Relaxed surfaces of TiAl (P4/mmm)

Miller indices refer to the conventional cell with roughly a = 2.8 Å, c = 4.1 Å. A slab's termination, or an adsorbate's site, needn't be the most stable one. Unless it was free, the lattice is the bulk crystal's, which may come from another functional.

A (101) slab (8 Al and 8 Ti atoms), relaxed in RPBE:
16
Lattice="4.996 0 0 0 5.6916 0 0 0 21.717" pbc="T T F"
Al 2.431 1.423 7.294
Al 2.431 4.269 7.294
Ti 4.936 0 7.419
Ti 4.936 2.846 7.419
Ti 3.371 0 9.709
Al 0.871 1.423 9.674
Ti 3.371 2.846 9.709
Al 0.871 4.269 9.674
Ti 1.758 0 12.008
Al 4.258 1.423 12.043
Ti 1.758 2.846 12.008
Al 4.258 4.269 12.043
Ti 0.193 0 14.298
Ti 0.193 2.846 14.298
Al 2.698 1.423 14.424
Al 2.698 4.269 14.424

A (101) slab with Cl added as an adsorbate (16 Al, 1 Cl and 16 Ti atoms), relaxed in RPBE with the first 16 atoms held:
33
Lattice="4.996 5.6916 0 -4.996 5.6916 0 0 0 21.717" pbc="T T F"
Al -2.565 4.269 6.044
Al 2.431 4.269 6.044
Al -2.565 7.115 6.044
Al 2.431 7.115 6.044
Ti -0.06 2.846 6.169
Ti -0.06 5.692 6.169
Ti 4.936 5.692 6.169
Ti -0.06 8.537 6.169
Al 0.871 1.423 8.424
Al 0.871 4.269 8.424
Al 0.871 7.115 8.424
Al 0.871 9.96 8.424
Ti -1.625 2.846 8.459
Ti -1.625 5.692 8.459
Ti 3.371 5.692 8.459
Ti -1.625 8.537 8.459
Ti -3.252 5.707 10.716
Ti 1.744 8.522 10.716
Al -0.741 1.443 10.799
Ti 1.771 2.858 10.807
Al -0.745 4.269 10.821
Ti 1.771 5.68 10.807
Al -0.741 7.094 10.799
Al -0.72 9.96 10.758
Ti -4.815 5.703 13.006
Ti 0.181 8.526 13.006
Al -2.368 4.269 13.083
Al 2.818 4.269 13.111
Al -2.291 7.092 13.146
Al 2.705 7.137 13.146
Ti 0.169 2.873 13.158
Ti 0.169 5.665 13.159
Cl 0.762 4.268 15.113

A (101) slab with Cl added as an adsorbate (16 Al, 1 Cl and 16 Ti atoms), relaxed in RPBE with the first 16 atoms held:
33
Lattice="4.996 5.6916 0 -4.996 5.6916 0 0 0 21.717" pbc="T T F"
Al -2.565 4.269 6.044
Al 2.431 4.269 6.044
Al -2.565 7.115 6.044
Al 2.431 7.115 6.044
Ti -0.06 2.846 6.169
Ti -0.06 5.692 6.169
Ti 4.936 5.692 6.169
Ti -0.06 8.537 6.169
Al 0.871 1.423 8.424
Al 0.871 4.269 8.424
Al 0.871 7.115 8.424
Al 0.871 9.96 8.424
Ti -1.625 2.846 8.459
Ti -1.625 5.692 8.459
Ti 3.371 5.692 8.459
Ti -1.625 8.537 8.459
Ti 1.725 8.537 10.705
Al -0.751 1.445 10.825
Ti 1.769 2.846 10.806
Al -0.751 4.247 10.825
Ti -3.246 5.702 10.75
Ti 1.75 5.681 10.75
Al -0.742 7.104 10.78
Al -0.742 9.971 10.78
Ti 0.176 8.537 12.999
Al -2.364 4.263 13.129
Al 2.764 4.288 13.12
Ti -4.812 5.728 13.053
Ti 0.184 5.655 13.053
Al -2.232 7.095 13.12
Al 2.632 7.121 13.129
Ti 0.176 2.846 13.364
Cl 0.412 2.846 15.605

A (101) slab with OH added as an adsorbate (16 Al, 1 H, 1 O and 16 Ti atoms), relaxed in RPBE with the first 16 atoms held:
34
Lattice="4.996 5.6916 0 -4.996 5.6916 0 0 0 21.717" pbc="T T F"
Al -2.565 4.269 6.044
Al 2.431 4.269 6.044
Al -2.565 7.115 6.044
Al 2.431 7.115 6.044
Ti -0.06 2.846 6.169
Ti -0.06 5.692 6.169
Ti 4.936 5.692 6.169
Ti -0.06 8.537 6.169
Al 0.871 1.423 8.424
Al 0.871 4.269 8.424
Al 0.871 7.115 8.424
Al 0.871 9.96 8.424
Ti -1.625 2.846 8.459
Ti -1.625 5.692 8.459
Ti 3.371 5.692 8.459
Ti -1.625 8.537 8.459
Ti 1.745 2.836 10.728
Ti 1.745 5.703 10.728
Al -0.741 1.409 10.789
Al -0.724 4.269 10.762
Ti -3.226 5.682 10.81
Al -0.74 7.131 10.789
Ti 1.772 8.548 10.808
Al -0.745 9.961 10.808
Ti 0.155 2.849 13.015
Ti 0.156 5.688 13.016
Al 2.648 4.269 13.113
Ti -4.819 5.676 13.094
Al 2.699 7.073 13.147
Al -2.296 7.157 13.145
Ti 0.178 8.552 13.091
Al -2.238 4.27 13.19
O 1.094 9.959 14.395
H 1.139 9.961 15.365

A (101) slab with OH added as an adsorbate (16 Al, 1 H, 1 O and 16 Ti atoms), relaxed in RPBE with the first 16 atoms held:
34
Lattice="4.996 5.6916 0 -4.996 5.6916 0 0 0 21.717" pbc="T T F"
Al -2.565 4.269 6.044
Al 2.431 4.269 6.044
Al -2.565 7.115 6.044
Al 2.431 7.115 6.044
Ti -0.06 2.846 6.169
Ti -0.06 5.692 6.169
Ti 4.936 5.692 6.169
Ti -0.06 8.537 6.169
Al 0.871 1.423 8.424
Al 0.871 4.269 8.424
Al 0.871 7.115 8.424
Al 0.871 9.96 8.424
Ti -1.625 2.846 8.459
Ti -1.625 5.692 8.459
Ti 3.371 5.692 8.459
Ti -1.625 8.537 8.459
Ti 1.748 2.848 10.74
Ti -3.248 5.689 10.74
Al -0.744 1.423 10.789
Al -0.742 4.274 10.789
Ti 1.768 5.692 10.786
Al -0.742 7.115 10.796
Ti 1.768 8.538 10.786
Al -0.742 9.955 10.789
Ti 0.163 2.822 13.049
Ti -4.833 5.715 13.05
Ti 0.159 5.665 13.058
Al -2.303 7.115 13.13
Ti 0.159 8.564 13.058
Al 2.643 4.222 13.153
Al -2.353 4.316 13.153
Al 2.47 7.115 13.22
O -0.879 1.423 14.306
H -0.957 1.425 15.275

A (101) slab with OH added as an adsorbate (16 Al, 1 H, 1 O and 16 Ti atoms), relaxed in RPBE with the first 16 atoms held:
34
Lattice="4.996 5.6916 0 -4.996 5.6916 0 0 0 21.717" pbc="T T F"
Al -2.565 4.269 6.044
Al 2.431 4.269 6.044
Al -2.565 7.115 6.044
Al 2.431 7.115 6.044
Ti -0.06 2.846 6.169
Ti -0.06 5.692 6.169
Ti 4.936 5.692 6.169
Ti -0.06 8.537 6.169
Al 0.871 1.423 8.424
Al 0.871 4.269 8.424
Al 0.871 7.115 8.424
Al 0.871 9.96 8.424
Ti -1.625 2.846 8.459
Ti -1.625 5.692 8.459
Ti 3.371 5.692 8.459
Ti -1.625 8.537 8.459
Ti 1.72 5.692 10.703
Al -0.75 1.4 10.827
Ti 1.754 2.836 10.751
Al -0.743 4.26 10.777
Ti -3.233 5.692 10.814
Al -0.743 7.123 10.777
Ti 1.754 8.547 10.751
Al -0.75 9.983 10.827
Ti 0.187 2.82 13.045
Ti 0.178 5.692 12.999
Ti 0.187 8.563 13.045
Al -2.23 4.246 13.116
Al 2.632 4.276 13.134
Al -2.23 7.137 13.116
Al 2.632 7.108 13.134
Ti -4.812 5.692 13.426
O -4.54 5.692 15.225
H -4.025 5.692 16.041
